Relaxed structures from a DFT study of these cases:
- a top Si atom (originally bonded to 4 O) carrying 2 acac (the surface has 2 H on its O atoms) on amorphous SiO2 with 1.4 free OH per nm²
- a top Si atom (originally bonded to 4 O) carrying 3 acac (the surface has 3 H on its O atoms) on amorphous SiO2 with 1.4 free OH per nm²
- a top Si atom (originally bonded to 4 O) on amorphous SiO2 with 1.4 free OH per nm²

They can include metastable forms and reference structures, such as a clean host or a free molecule. Learned potentials proposed many of the starting structures, and made any amorphous part.

A slab (C15H32O64Si29), relaxed in r2SCAN+rVV10 with the first 34 atoms held:
140
Lattice="12.0481 0 0 -0.1842 12.0409 0 0 0 30" pbc="T T F"
H 6.495 8.504 6
H 1.397 2.37 6.221
H 5.891 4.253 6.189
H 11.44 11.547 6.235
O 0.269 11.591 6.618
O 0.771 2.226 6.933
O 8.161 3.645 7.092
H 10.633 4.226 7.212
Si 6.606 3.958 7.436
Si 6.571 8.685 7.449
Si 0.771 0.764 7.654
O 7.192 10.182 7.744
H 2.94 4.14 7.884
Si 9.444 3.98 8.027
O 5.941 2.668 8.148
O 7.549 7.546 8.092
O 5.076 8.57 8.086
O 2.237 0.405 8.21
O 6.488 5.182 8.481
O 9.145 0.083 8.704
O 11.695 0.874 8.784
O 9.067 5.368 8.81
O 3.884 10.753 8.875
O 9.703 2.679 8.951
Si 7.654 6.183 8.968
Si 7.948 10.878 9.001
Si 3.326 0.06 9.346
Si 10.2 1.178 9.301
Si 4.285 9.267 9.312
O 8.806 9.659 9.647
O 2.968 8.441 9.835
O 6.863 11.426 10.101
O 5.329 9.28 10.562
O 2.308 11.819 10.685
Si 3.009 4.28 9.372
O 3.097 5.874 9.538
Si 5.358 2.478 9.618
O 4.48 1.134 9.652
O 4.371 3.68 10.028
O 1.775 3.648 10.239
O 6.723 2.508 10.461
O 7.34 6.403 10.544
Si 2.866 7.038 10.604
O 10.391 1.073 10.899
O 1.412 6.843 11.264
Si 9.152 9.476 11.265
Si 7.666 2.501 11.743
O 9.119 3.213 11.712
O 4.097 7.109 11.677
O 10.624 10.001 11.675
Si 7.115 11.588 11.688
O 11.758 3.15 11.822
Si 1.313 3.337 11.777
O 8.976 7.947 11.778
Si 5.035 8.421 11.928
O 8.065 0.942 12.016
Si 10.428 2.255 12.018
Si 7.686 6.993 12.006
O 8.044 10.341 12.084
Si 2.015 0.289 12.155
O 2.01 1.932 12.261
O 6.437 7.915 12.537
O 0.355 11.779 12.522
O 5.809 11.743 12.637
O 1.667 4.658 12.71
Si 1.007 6.192 12.695
O 6.75 3.085 12.911
O 11.463 6.096 12.877
O 4.277 9.372 12.963
Si 11.269 10.7 13.012
O 7.837 5.86 13.16
O 2.911 11.716 13.209
O 10.377 1.66 13.511
H 11.172 5.434 13.53
O 1.622 7.285 13.759
O 0.05 9.535 13.824
Si 3.64 10.469 13.948
O 10.08 11.325 13.903
Si 6.049 12.037 14.253
Si 9.322 0.635 14.413
Si 6.988 2.727 14.475
Si 1.214 8.67 14.539
O 7.637 11.772 14.52
H 10.71 3.398 14.599
H 3.587 5.883 14.605
H 6.228 7.484 14.565
Si 7.435 5.653 14.746
O 5.894 1.524 14.776
O 8.431 2.116 14.771
O 2.513 9.643 14.782
O 4.864 11.074 14.879
O 11.017 4.246 14.967
O 6.782 4.188 15.157
O 6.33 6.756 15.19
H 1.545 0.294 15.294
H 9.55 5.354 15.42
H 3.236 0.69 15.743
C 3.468 5.678 15.674
O 8.753 5.863 15.655
H 3.827 3.024 15.796
C 1.828 2.291 15.939
C 2.784 3.295 15.887
C 2.43 4.638 15.852
O 9.894 0.57 16.042
C 2.187 0.854 15.975
O 0.564 2.533 15.99
O 1.201 5.046 15.961
H 4.434 5.339 16.037
O 0.73 8.167 16.017
H 0.767 7.202 16.065
H 3.182 6.616 16.15
Si 11.829 4.04 16.437
H 8.645 10.451 16.688
H 1.973 0.48 16.981
O 10.52 2.995 17.035
O 11.085 5.553 17.013
C 9.168 0.477 17.107
H 7.215 11.327 17.235
H 10.949 8.253 17.392
C 8.293 11.216 17.375
H 9.497 7.331 17.743
C 9.587 2.804 17.867
C 9.002 1.533 17.992
H 8.736 4.721 18.032
C 11.312 6.297 18.032
O 0.586 3.814 18.078
C 10.508 7.541 18.097
H 8.457 10.91 18.41
C 9.097 3.938 18.706
H 8.311 1.383 18.811
C 0.808 4.696 18.983
C 0.197 5.945 19.007
H 10.507 7.973 19.095
H 9.916 4.362 19.292
H 8.295 3.629 19.372
H 2.735 4.089 19.594
H 0.395 6.622 19.823
C 1.758 4.269 20.051
H 1.427 3.319 20.474
H 1.857 5.014 20.837

A slab (C15H32O64Si29), relaxed in r2SCAN+rVV10 with the first 34 atoms held:
140
Lattice="12.0481 0 0 -0.1842 12.0409 0 0 0 30" pbc="T T F"
H 6.495 8.504 6
H 1.397 2.37 6.221
H 5.891 4.253 6.189
H 11.44 11.547 6.235
O 0.269 11.591 6.618
O 0.771 2.226 6.933
O 8.161 3.645 7.092
H 10.633 4.226 7.212
Si 6.606 3.958 7.436
Si 6.571 8.685 7.449
Si 0.771 0.764 7.654
O 7.192 10.182 7.744
H 2.94 4.14 7.884
Si 9.444 3.98 8.027
O 5.941 2.668 8.148
O 7.549 7.546 8.092
O 5.076 8.57 8.086
O 2.237 0.405 8.21
O 6.488 5.182 8.481
O 9.145 0.083 8.704
O 11.695 0.874 8.784
O 9.067 5.368 8.81
O 3.884 10.753 8.875
O 9.703 2.679 8.951
Si 7.654 6.183 8.968
Si 7.948 10.878 9.001
Si 3.326 0.06 9.346
Si 10.2 1.178 9.301
Si 4.285 9.267 9.312
O 8.806 9.659 9.647
O 2.968 8.441 9.835
O 6.863 11.426 10.101
O 5.329 9.28 10.562
O 2.308 11.819 10.685
Si 3.018 4.283 9.373
Si 5.361 2.475 9.618
O 3.087 5.876 9.555
O 4.476 1.137 9.653
O 4.383 3.685 10.027
O 1.786 3.641 10.234
O 6.734 2.48 10.448
O 7.341 6.405 10.543
Si 2.86 7.044 10.617
O 10.391 1.079 10.896
O 1.41 6.855 11.293
Si 9.155 9.475 11.263
Si 7.66 2.499 11.742
O 9.109 3.219 11.707
O 4.093 7.116 11.686
O 10.627 10 11.672
Si 7.12 11.588 11.69
O 11.755 3.177 11.787
Si 1.313 3.338 11.767
O 8.98 7.947 11.774
Si 5.039 8.424 11.932
O 8.073 0.941 12.028
Si 10.433 2.277 11.997
Si 7.691 6.99 12.007
O 8.052 10.344 12.085
Si 2.018 0.289 12.157
O 1.998 1.931 12.258
O 6.44 7.912 12.537
O 0.359 11.77 12.521
O 1.668 4.655 12.709
Si 1.004 6.184 12.717
O 5.831 11.737 12.661
O 6.713 3.088 12.883
O 11.457 6.074 12.9
O 4.284 9.382 12.963
Si 11.269 10.7 13.008
O 7.855 5.861 13.155
O 2.914 11.724 13.216
O 10.414 1.655 13.473
H 11.143 5.41 13.53
O 1.597 7.273 13.796
O 0.04 9.54 13.837
O 10.076 11.323 13.905
Si 3.647 10.475 13.952
Si 6.068 12.038 14.279
Si 9.326 0.668 14.361
Si 6.983 2.742 14.447
H 3.601 5.589 14.398
H 6.291 7.474 14.583
Si 1.208 8.675 14.555
O 7.66 11.779 14.568
O 8.437 2.132 14.671
O 5.907 1.531 14.778
H 10.731 3.204 14.828
Si 7.514 5.649 14.759
O 2.514 9.641 14.777
O 4.87 11.077 14.888
O 6.814 4.197 15.139
O 11.012 4.047 15.221
O 6.451 6.782 15.234
H 1.61 0.105 15.411
H 9.584 5.163 15.523
C 3.501 5.471 15.482
H 3.841 2.816 15.649
O 8.863 5.814 15.621
C 2.812 3.101 15.822
C 2.464 4.45 15.769
H 4.475 5.156 15.85
H 3.282 0.501 15.905
O 10.028 0.823 15.936
H 3.229 6.441 15.894
C 1.872 2.109 16.036
O 1.257 4.873 15.967
O 0.71 8.213 16.043
C 2.229 0.673 16.11
H 0.681 7.25 16.107
O 0.615 2.353 16.216
H 10.355 10.219 16.307
H 8.646 10.539 16.387
Si 11.925 3.891 16.627
C 9.586 10.701 16.92
C 10.065 0.116 16.995
H 1.983 0.307 17.112
O 11.207 5.426 17.18
O 10.667 2.956 17.486
H 11.011 8.136 17.601
H 9.589 7.153 17.913
H 9.553 10.244 17.905
C 10.37 0.729 18.22
O 0.904 3.798 18.172
C 11.442 6.177 18.188
C 10.588 7.388 18.279
C 10.622 2.084 18.425
C 1.131 4.718 19.035
H 10.343 0.099 19.099
C 0.405 5.9 19.109
H 10.568 7.795 19.289
H 3.167 4.323 19.425
C 10.802 2.561 19.84
H 10.564 3.621 19.912
H 0.613 6.608 19.896
C 2.238 4.422 19.992
H 11.846 2.426 20.134
H 10.184 1.991 20.533
H 2.063 3.46 20.477
H 2.354 5.199 20.743

A slab (C15H32O64Si29), relaxed in r2SCAN+rVV10 with the first 34 atoms held:
140
Lattice="12.0481 0 0 -0.1842 12.0409 0 0 0 30" pbc="T T F"
H 6.495 8.504 6
H 1.397 2.37 6.221
H 5.891 4.253 6.189
H 11.44 11.547 6.235
O 0.269 11.591 6.618
O 0.771 2.226 6.933
O 8.161 3.645 7.092
H 10.633 4.226 7.212
Si 6.606 3.958 7.436
Si 6.571 8.685 7.449
Si 0.771 0.764 7.654
O 7.192 10.182 7.744
H 2.94 4.14 7.884
Si 9.444 3.98 8.027
O 5.941 2.668 8.148
O 7.549 7.546 8.092
O 5.076 8.57 8.086
O 2.237 0.405 8.21
O 6.488 5.182 8.481
O 9.145 0.083 8.704
O 11.695 0.874 8.784
O 9.067 5.368 8.81
O 3.884 10.753 8.875
O 9.703 2.679 8.951
Si 7.654 6.183 8.968
Si 7.948 10.878 9.001
Si 3.326 0.06 9.346
Si 10.2 1.178 9.301
Si 4.285 9.267 9.312
O 8.806 9.659 9.647
O 2.968 8.441 9.835
O 6.863 11.426 10.101
O 5.329 9.28 10.562
O 2.308 11.819 10.685
Si 3.022 4.283 9.373
O 3.119 5.877 9.538
O 4.477 1.133 9.65
Si 5.36 2.471 9.617
O 4.381 3.678 10.029
O 1.787 3.665 10.243
O 6.728 2.468 10.451
O 7.345 6.423 10.541
Si 2.893 7.038 10.608
O 10.359 1.058 10.896
O 1.447 6.867 11.274
Si 9.149 9.473 11.261
O 11.728 3.136 11.728
O 9.088 3.205 11.708
O 4.125 7.105 11.676
O 10.624 9.986 11.668
Si 7.107 11.577 11.694
Si 7.644 2.485 11.752
Si 1.273 3.338 11.759
O 9.009 7.929 11.79
Si 5.046 8.427 11.933
O 8.055 0.926 12.043
Si 10.408 2.26 12
Si 7.684 6.987 12.013
O 8.038 10.323 12.081
Si 2.005 0.293 12.154
O 1.979 1.937 12.253
H 10.792 6.81 12.481
O 6.456 7.933 12.539
O 0.346 11.767 12.512
O 1.544 4.666 12.712
O 11.362 6.057 12.676
Si 0.915 6.197 12.655
O 5.814 11.717 12.659
O 6.695 3.072 12.892
O 4.266 9.372 12.954
Si 11.252 10.709 13.004
O 7.853 5.855 13.148
O 2.891 11.717 13.219
O 10.399 1.645 13.479
O 1.45 7.246 13.799
O -0.005 9.538 13.842
Si 3.621 10.46 13.945
O 10.047 11.317 13.887
Si 6.048 12.022 14.28
Si 9.307 0.658 14.371
Si 6.971 2.728 14.456
H 3.463 5.64 14.454
H 6.366 7.478 14.646
Si 1.156 8.665 14.563
O 7.638 11.758 14.565
O 8.42 2.109 14.682
O 2.483 9.609 14.749
O 5.891 1.516 14.781
Si 7.567 5.623 14.767
H 10.788 3.138 14.929
O 4.846 11.059 14.882
O 6.827 4.188 15.141
O 6.534 6.772 15.278
O 10.996 3.949 15.414
H 1.697 0.079 15.507
H 9.665 5.09 15.477
C 3.425 5.509 15.54
O 8.945 5.754 15.572
H 3.852 2.863 15.672
H 3.379 0.531 15.912
C 2.823 3.113 15.885
C 2.431 4.454 15.865
H 4.426 5.223 15.857
O 10.002 0.774 15.955
H 3.141 6.465 15.978
C 1.924 2.09 16.122
O 1.227 4.837 16.122
H 0.589 7.272 16.133
O 0.678 8.23 16.064
C 2.333 0.666 16.172
H 8.707 10.436 16.226
O 0.665 2.286 16.345
H 10.424 10.121 16.25
Si 11.926 3.795 16.785
C 9.611 10.586 16.819
C 9.901 12.039 16.967
H 2.155 0.292 17.184
O 11.17 5.297 17.377
O 10.719 2.799 17.661
H 11.092 8.073 17.808
H 9.523 10.098 17.786
H 9.635 7.105 18.009
C 10.445 0.521 18.218
O 0.937 3.715 18.312
C 11.453 6.078 18.347
C 10.619 7.306 18.431
C 10.727 1.851 18.521
H 10.275 11.863 19.042
C 1.172 4.64 19.167
C 0.444 5.82 19.243
H 3.217 4.256 19.529
H 10.554 7.681 19.452
C 11.02 2.201 19.954
H 0.673 6.542 20.012
H 0.045 2.095 20.131
H 10.749 3.238 20.147
C 2.296 4.357 20.108
H 10.497 1.54 20.643
H 2.131 3.398 20.604
H 2.419 5.14 20.851

A slab (C15H32O64Si29), relaxed in r2SCAN+rVV10 with the first 34 atoms held:
140
Lattice="12.0481 0 0 -0.1842 12.0409 0 0 0 30" pbc="T T F"
H 6.495 8.504 6
H 1.397 2.37 6.221
H 5.891 4.253 6.189
H 11.44 11.547 6.235
O 0.269 11.591 6.618
O 0.771 2.226 6.933
O 8.161 3.645 7.092
H 10.633 4.226 7.212
Si 6.606 3.958 7.436
Si 6.571 8.685 7.449
Si 0.771 0.764 7.654
O 7.192 10.182 7.744
H 2.94 4.14 7.884
Si 9.444 3.98 8.027
O 5.941 2.668 8.148
O 7.549 7.546 8.092
O 5.076 8.57 8.086
O 2.237 0.405 8.21
O 6.488 5.182 8.481
O 9.145 0.083 8.704
O 11.695 0.874 8.784
O 9.067 5.368 8.81
O 3.884 10.753 8.875
O 9.703 2.679 8.951
Si 7.654 6.183 8.968
Si 7.948 10.878 9.001
Si 3.326 0.06 9.346
Si 10.2 1.178 9.301
Si 4.285 9.267 9.312
O 8.806 9.659 9.647
O 2.968 8.441 9.835
O 6.863 11.426 10.101
O 5.329 9.28 10.562
O 2.308 11.819 10.685
Si 2.922 4.273 9.382
Si 5.326 2.51 9.619
O 3.025 5.866 9.57
O 4.493 1.131 9.653
O 4.283 3.665 10.015
O 1.678 3.643 10.256
O 6.645 2.695 10.515
O 7.378 6.432 10.552
Si 2.89 7.049 10.632
O 10.383 1.038 10.897
Si 9.202 9.508 11.244
O 1.477 6.899 11.372
O 10.719 9.958 11.563
Si 7.661 2.576 11.74
O 9.145 3.228 11.696
O 4.155 7.115 11.663
Si 7.142 11.625 11.673
Si 1.267 3.295 11.811
O 9.029 7.98 11.801
O 8.014 1.013 11.875
Si 5.051 8.448 11.936
O 11.738 2.995 11.993
Si 7.706 7.047 12.008
Si 10.351 2.167 12.068
O 8.151 10.43 12.076
Si 2.065 0.286 12.173
O 2.057 1.926 12.258
O 6.48 7.992 12.523
O 0.392 11.774 12.517
O 1.599 4.624 12.731
H 10.983 6.883 12.669
O 5.866 11.752 12.658
Si 1.069 6.189 12.775
O 11.504 6.107 12.904
Si 11.445 10.544 12.91
O 6.882 3.154 12.995
O 4.317 9.403 12.973
O 7.862 5.967 13.205
O 2.938 11.717 13.247
O 10.065 1.493 13.513
O 0.294 9.349 13.535
O 1.735 7.149 13.918
O 10.264 11.022 13.907
Si 3.697 10.485 13.996
Si 6.293 0.074 14.257
Si 9.561 0.249 14.479
H 10.796 4.274 14.503
O 7.732 11.933 14.467
Si 6.817 2.956 14.59
H 6.344 7.723 14.564
Si 1.316 8.607 14.574
O 5.916 1.594 14.758
H 0.057 3.109 14.821
Si 7.357 5.769 14.766
O 2.604 9.607 14.817
O 4.945 11.12 14.884
O 6.376 4.473 15.03
H 0.862 0.409 15.338
C 11.446 3.85 15.268
O 6.582 7.104 15.264
O 8.197 2.63 15.362
H 8.697 3.412 15.636
O 8.653 5.438 15.694
H 9.468 5.961 15.676
O 9.983 0.508 15.998
H 10.828 3.324 16.004
H 1.976 3.786 15.986
C 0.169 4.919 15.958
O 0.609 8.34 15.954
O 11.59 6.016 16.208
H 2.319 0.617 16.342
C 1.497 4.698 16.309
C 1.238 0.483 16.361
H 10.473 11.918 16.393
H 4.249 6.189 16.687
H 7.979 8.747 16.669
H 0.772 1.367 16.804
H 4.034 4.461 16.99
C 2.235 5.637 17.015
O 10.487 8.05 17.027
O 11.487 10.942 17.096
C 0.625 11.298 17.14
C 3.69 5.452 17.272
Si 0.092 7.436 17.256
H 8.92 10.111 17.272
O 1.73 6.724 17.474
C 8.488 9.146 17.551
C 9.594 8.231 17.93
C 1.625 10.645 17.937
H 2.567 11.165 18.056
H 3.909 5.642 18.325
H 7.768 9.275 18.354
O 0.471 8.639 18.453
O 11.6 6.382 18.636
C 1.508 9.438 18.564
H 2.96 7.994 19.132
C 9.638 7.575 19.16
C 10.612 6.62 19.422
C 2.58 8.952 19.489
H 3.396 9.665 19.585
H 8.847 7.738 19.876
H 10.583 4.718 20.355
H 2.137 8.774 20.472
C 10.566 5.77 20.646
H 11.466 5.951 21.239
H 9.685 5.969 21.251
